Relaxed structures from a DFT study of one Al atom on free-standing pristine hexagonal bilayer SiO2

They can include metastable forms and reference structures, such as a clean host or a free molecule. Learned potentials proposed many of the starting structures, and made any amorphous part.

A slab (AlO56Si28, net moment 1 μB), relaxed in r2SCAN+rVV10:
85
Lattice="13.1546 4.5569 0 -10.5236 9.1137 0 0 0 18" pbc="T T F"
O -1.309 2.266 5.549
O 10.507 4.557 5.544
O 1.321 6.823 5.55
O 3.952 6.849 5.549
O 6.583 6.823 5.55
O 9.214 6.848 5.548
O -2.647 9.115 5.549
O 2.615 9.114 5.548
O 7.877 9.114 5.55
O 1.322 11.405 5.545
O 3.953 11.379 5.549
O 1.321 2.29 5.555
O 3.952 2.266 5.552
O 6.583 2.293 5.55
O -0.016 4.556 5.551
O 5.245 4.558 5.551
O -6.57 6.848 5.551
O -3.94 6.823 5.55
O -1.31 6.848 5.55
O -7.909 9.114 5.555
O -1.309 11.38 5.551
Si 2.63 1.519 6.092
Si -0.002 3.038 6.089
Si 5.26 3.039 6.089
Si -5.262 6.076 6.087
Si -0.002 6.076 6.087
Si 5.26 6.076 6.087
Si 10.522 6.075 6.082
Si -7.893 7.594 6.089
Si -2.632 7.596 6.087
Si 2.629 7.595 6.086
Si 7.891 7.595 6.086
Si -2.633 10.633 6.087
Si 2.63 10.633 6.082
Si 0 12.152 6.082
O 2.633 1.519 7.702
O -0.009 3.038 7.7
O 5.262 3.04 7.7
O -5.261 6.074 7.699
O -0.002 6.076 7.699
O 5.259 6.079 7.698
O 10.521 6.067 7.695
O -7.896 7.587 7.7
O -2.632 7.598 7.698
O 2.629 7.597 7.697
O 7.893 7.593 7.697
O -2.632 10.634 7.698
O 2.623 10.636 7.695
O 0.007 12.156 7.695
Si 2.632 1.519 9.316
Si 0 3.039 9.312
Si 5.261 3.041 9.312
Si -5.259 6.074 9.31
Si -0.003 6.076 9.31
Si 5.259 6.079 9.31
Si 10.523 6.08 9.304
Si -7.889 7.593 9.313
Si -2.632 7.598 9.31
Si 2.626 7.595 9.309
Si 7.891 7.593 9.309
Si -2.633 10.635 9.31
Si 2.635 10.631 9.304
Si 0 12.152 9.305
O -1.331 2.299 9.846
O 1.312 2.275 9.843
O 3.941 2.292 9.849
O -5.237 4.554 9.846
O 0.009 4.559 9.848
O 5.274 4.561 9.846
O -6.584 6.815 9.848
O -1.324 6.827 9.846
O 1.307 6.846 9.846
O 3.937 6.829 9.846
O 9.194 6.81 9.844
O -3.954 6.851 9.846
O 6.566 6.854 9.846
O -7.866 9.112 9.843
O -2.618 9.117 9.846
O 2.632 9.115 9.844
O -3.95 11.388 9.847
O -1.319 11.405 9.839
O 3.945 11.393 9.847
O 10.553 4.558 9.851
O 1.32 11.396 9.851
Al 1.835 13.219 12.456

A slab (AlO56Si28, net moment 1 μB), relaxed in r2SCAN+rVV10:
85
Lattice="13.1546 4.5569 0 -10.5236 9.1137 0 0 0 18" pbc="T T F"
O -1.312 2.265 5.54
O 1.319 2.283 5.546
O 3.949 2.265 5.547
O 6.58 2.284 5.546
O -0.013 4.553 5.545
O 5.249 4.553 5.547
O 10.511 4.552 5.54
O -6.574 6.84 5.548
O -3.943 6.823 5.547
O -1.312 6.841 5.546
O 1.319 6.821 5.546
O 3.95 6.84 5.547
O 6.581 6.822 5.545
O 9.212 6.84 5.548
O -2.644 9.11 5.546
O 2.618 9.109 5.547
O 7.881 9.11 5.546
O -1.313 11.379 5.544
O 1.319 11.396 5.546
O -7.906 9.109 5.551
O 3.949 11.378 5.551
Si 2.629 1.515 6.085
Si -0.003 3.033 6.078
Si 5.259 3.034 6.084
Si -5.264 6.072 6.085
Si -0.002 6.072 6.082
Si 5.261 6.072 6.083
Si 10.523 6.071 6.078
Si -7.894 7.59 6.088
Si -2.633 7.591 6.083
Si 2.629 7.59 6.084
Si 7.89 7.592 6.083
Si -2.634 10.629 6.082
Si 2.629 10.627 6.085
Si -0.002 12.148 6.078
O 2.626 1.521 7.696
O -0.01 3.03 7.691
O 5.26 3.034 7.695
O -5.261 6.071 7.696
O -0.003 6.069 7.694
O 5.262 6.073 7.695
O 10.531 6.066 7.691
O -7.892 7.588 7.698
O -2.631 7.593 7.694
O 2.628 7.587 7.695
O 7.891 7.591 7.694
O -2.631 10.631 7.693
O 2.622 10.625 7.696
O -0.004 12.155 7.691
Si 2.631 1.514 9.309
Si 0.002 3.034 9.3
Si 5.259 3.035 9.307
Si -5.261 6.073 9.308
Si -0.004 6.071 9.305
Si 5.263 6.073 9.307
Si 10.522 6.07 9.301
Si -7.894 7.589 9.312
Si -2.631 7.594 9.306
Si 2.629 7.586 9.307
Si 7.892 7.592 9.306
Si -2.635 10.631 9.305
Si 2.63 10.624 9.309
Si -0.001 12.142 9.3
O -1.311 2.264 9.847
O 1.315 2.278 9.842
O 3.94 2.285 9.844
O 10.547 4.549 9.847
O -5.248 4.553 9.843
O -0.009 4.55 9.84
O 5.271 4.554 9.843
O -6.581 6.822 9.846
O -3.95 6.84 9.842
O -1.318 6.83 9.842
O 1.314 6.825 9.843
O 3.943 6.825 9.843
O 6.574 6.839 9.843
O 9.206 6.821 9.835
O -7.877 9.109 9.839
O -2.622 9.113 9.842
O 2.629 9.104 9.844
O -3.953 11.382 9.842
O -1.325 11.404 9.84
O 1.304 11.371 9.842
O 3.946 11.38 9.839
Al 12.363 4.998 12.46

A slab (AlO56Si28, net moment 1 μB), relaxed in r2SCAN+rVV10:
85
Lattice="13.1546 4.5569 0 -10.5236 9.1137 0 0 0 18" pbc="T T F"
O -1.331 2.304 6.14
O 1.301 2.256 6.139
O 3.931 2.302 6.143
O -5.235 4.557 6.138
O 0.026 4.556 6.143
O 5.287 4.557 6.138
O 10.549 4.557 6.138
O -6.593 6.812 6.143
O -1.331 6.811 6.139
O 3.931 6.812 6.138
O 9.194 6.811 6.142
O -3.962 6.86 6.138
O 1.3 6.859 6.138
O 6.562 6.859 6.138
O -7.865 9.114 6.14
O -2.604 9.114 6.139
O 2.657 9.115 6.142
O -3.961 11.369 6.138
O -1.33 11.417 6.142
O 1.3 11.367 6.139
O 3.932 11.415 6.139
Si 2.628 1.518 6.676
Si -0.001 3.036 6.676
Si 5.261 3.038 6.676
Si -5.263 6.076 6.676
Si -0.001 6.076 6.676
Si 5.26 6.076 6.675
Si 10.524 6.075 6.676
Si -7.895 7.596 6.676
Si -2.632 7.595 6.675
Si 2.629 7.594 6.675
Si 7.891 7.595 6.675
Si -2.633 10.633 6.675
Si 2.63 10.635 6.675
Si 0 12.153 6.675
O 2.627 1.518 8.289
O -0.002 3.035 8.289
O 5.264 3.04 8.287
O -5.261 6.074 8.287
O -0.001 6.079 8.287
O 5.26 6.076 8.287
O 10.524 6.073 8.289
O -7.897 7.596 8.289
O -2.632 7.595 8.287
O 2.629 7.593 8.287
O 7.889 7.596 8.287
O -2.634 10.632 8.287
O 2.63 10.636 8.288
O 0.002 12.153 8.288
Si 2.633 1.522 9.896
Si -0.002 3.042 9.896
Si 5.263 3.04 9.899
Si -5.26 6.074 9.898
Si -0.002 6.079 9.898
Si 5.26 6.076 9.898
Si 10.519 6.077 9.895
Si -7.89 7.594 9.895
Si -2.633 7.595 9.898
Si 2.629 7.592 9.898
Si 7.889 7.596 9.898
Si -2.634 10.632 9.898
Si 2.631 10.629 9.895
Si -0.004 12.149 9.894
O 3.946 2.282 10.434
O 6.576 2.279 10.437
O -5.26 4.557 10.437
O -0.003 4.56 10.434
O 5.265 4.558 10.436
O -6.577 6.833 10.433
O -3.946 6.835 10.436
O -1.317 6.838 10.436
O 1.313 6.837 10.437
O 3.943 6.832 10.436
O 6.573 6.84 10.436
O 9.202 6.832 10.434
O -2.635 9.114 10.436
O 2.632 9.112 10.433
O -1.317 11.39 10.433
O -1.334 2.307 10.452
O 1.329 2.306 10.452
O 10.495 4.556 10.452
O -7.861 9.115 10.452
O 1.301 11.367 10.452
O 3.96 11.368 10.452
Al 2.618 13.655 11.862

A slab (AlO56Si28, net moment 1 μB), relaxed in r2SCAN+rVV10:
85
Lattice="13.1546 4.5569 0 -10.5236 9.1137 0 0 0 18" pbc="T T F"
O 1.29 2.263 5.545
O -0.02 4.544 5.545
O -1.341 6.819 5.549
O -7.913 9.101 5.549
O -1.34 2.269 5.553
O 3.922 2.268 5.55
O 5.242 4.544 5.556
O 10.503 4.545 5.551
O -6.603 6.82 5.55
O -3.972 6.826 5.551
O 1.291 6.825 5.55
O 3.921 6.819 5.556
O 6.552 6.825 5.553
O 9.183 6.821 5.551
O -2.65 9.101 5.551
O 2.611 9.1 5.552
O 7.872 9.101 5.552
O -3.971 11.376 5.552
O -1.34 11.383 5.552
O 1.29 11.377 5.552
O 3.92 11.382 5.551
Si 2.607 1.506 6.083
Si -0.022 3.026 6.083
Si 5.239 3.024 6.09
Si -5.286 6.064 6.088
Si -0.023 6.062 6.082
Si 5.239 6.063 6.093
Si 10.499 6.063 6.088
Si -7.917 7.582 6.087
Si -2.655 7.582 6.086
Si 2.607 7.582 6.09
Si 7.869 7.583 6.09
Si -2.653 10.62 6.089
Si 2.607 10.62 6.088
Si -0.023 12.14 6.088
O 2.6 1.509 7.695
O -0.014 3.03 7.697
O 5.237 3.017 7.701
O -5.287 6.066 7.699
O -0.025 6.054 7.695
O 5.242 6.063 7.703
O 10.5 6.064 7.699
O -7.917 7.584 7.698
O -2.653 7.58 7.698
O 2.6 7.582 7.701
O 7.871 7.584 7.701
O -2.652 10.618 7.7
O 2.607 10.62 7.7
O -0.023 12.142 7.7
Si 2.613 1.504 9.305
Si -0.021 3.025 9.306
Si 5.243 3.023 9.314
Si -5.287 6.066 9.311
Si -0.022 6.067 9.304
Si 5.24 6.062 9.317
Si 10.5 6.065 9.311
Si -7.919 7.582 9.31
Si -2.655 7.58 9.31
Si 2.609 7.583 9.313
Si 7.869 7.585 9.313
Si -2.65 10.618 9.312
Si 2.606 10.62 9.312
Si -0.023 12.142 9.312
O -1.338 2.273 9.84
O 3.926 2.261 9.847
O 5.259 4.541 9.844
O 10.508 4.547 9.848
O -6.605 6.822 9.847
O -3.977 6.834 9.847
O -1.348 6.803 9.844
O 1.282 6.838 9.847
O 3.924 6.824 9.844
O 9.185 6.824 9.848
O -7.92 9.102 9.845
O -2.635 9.098 9.847
O 2.611 9.102 9.849
O 7.875 9.105 9.847
O -3.972 11.365 9.849
O -1.342 11.388 9.848
O 1.289 11.377 9.847
O 3.919 11.384 9.847
O 1.301 2.274 9.852
O 0.003 4.545 9.852
O 6.553 6.829 9.85
Al 1.814 4.094 12.455

A slab (AlO56Si28, net moment 1 μB), relaxed in r2SCAN+rVV10:
85
Lattice="13.1546 4.5569 0 -10.5236 9.1137 0 0 0 18" pbc="T T F"
O -1.326 2.304 6.832
O 1.342 2.318 6.832
O 6.587 2.285 6.845
O -5.258 4.556 6.846
O 5.268 4.56 6.849
O 10.492 4.554 6.833
O -3.933 6.827 6.849
O -1.304 6.848 6.849
O 1.325 6.829 6.846
O 3.954 6.837 6.849
O 6.583 6.836 6.85
O -7.847 9.116 6.83
O 1.309 11.364 6.833
O 3.978 11.355 6.833
O 3.956 2.281 6.868
O -0.006 4.561 6.865
O -6.563 6.839 6.868
O 9.212 6.836 6.864
O -2.637 9.114 6.85
O 2.634 9.11 6.865
O -1.307 11.382 6.864
Si 2.633 1.519 7.378
Si 0.004 3.036 7.378
Si 5.274 3.043 7.389
Si -5.249 6.072 7.389
Si 0.006 6.082 7.389
Si 5.268 6.077 7.388
Si 10.532 6.072 7.377
Si -7.887 7.599 7.379
Si -2.625 7.596 7.388
Si 2.637 7.589 7.389
Si 7.895 7.597 7.389
Si -2.63 10.631 7.389
Si 2.641 10.636 7.378
Si 0.011 12.15 7.378
O 2.605 1.502 9
O 0.006 3.008 8.999
O 5.284 3.045 9
O -5.24 6.067 9
O 0.008 6.09 9
O 5.268 6.077 9
O 10.557 6.059 8.999
O -7.915 7.617 9
O -2.624 7.594 9
O 2.636 7.581 9
O 7.89 7.602 9
Al -10.508 9.114 8.997
O -2.636 10.63 9
O 2.642 10.663 8.999
O 0.035 12.163 8.999
Si 2.634 1.519 10.621
Si 0.005 3.035 10.62
Si 5.275 3.043 10.611
Si -5.248 6.072 10.611
Si 0.007 6.082 10.611
Si 5.269 6.077 10.612
Si 10.533 6.071 10.62
Si -7.886 7.599 10.621
Si -2.624 7.595 10.612
Si 2.638 7.589 10.611
Si 7.896 7.597 10.61
Si -2.629 10.631 10.61
Si 2.642 10.636 10.621
Si 0.012 12.15 10.62
O 3.959 2.278 11.132
O -0.008 4.561 11.134
O -6.561 6.842 11.132
O 6.586 6.832 11.15
O 9.215 6.838 11.134
O -2.64 9.114 11.149
O 2.631 9.11 11.134
O -1.304 11.379 11.134
O -1.323 2.301 11.166
O 1.345 2.32 11.166
O 6.59 2.289 11.154
O -5.26 4.556 11.154
O 5.265 4.559 11.151
O 10.49 4.554 11.164
O -3.93 6.823 11.151
O 1.329 6.825 11.154
O 3.958 6.84 11.151
O -1.3 6.852 11.15
O -7.849 9.116 11.169
O 1.312 11.367 11.166
O 3.98 11.353 11.167
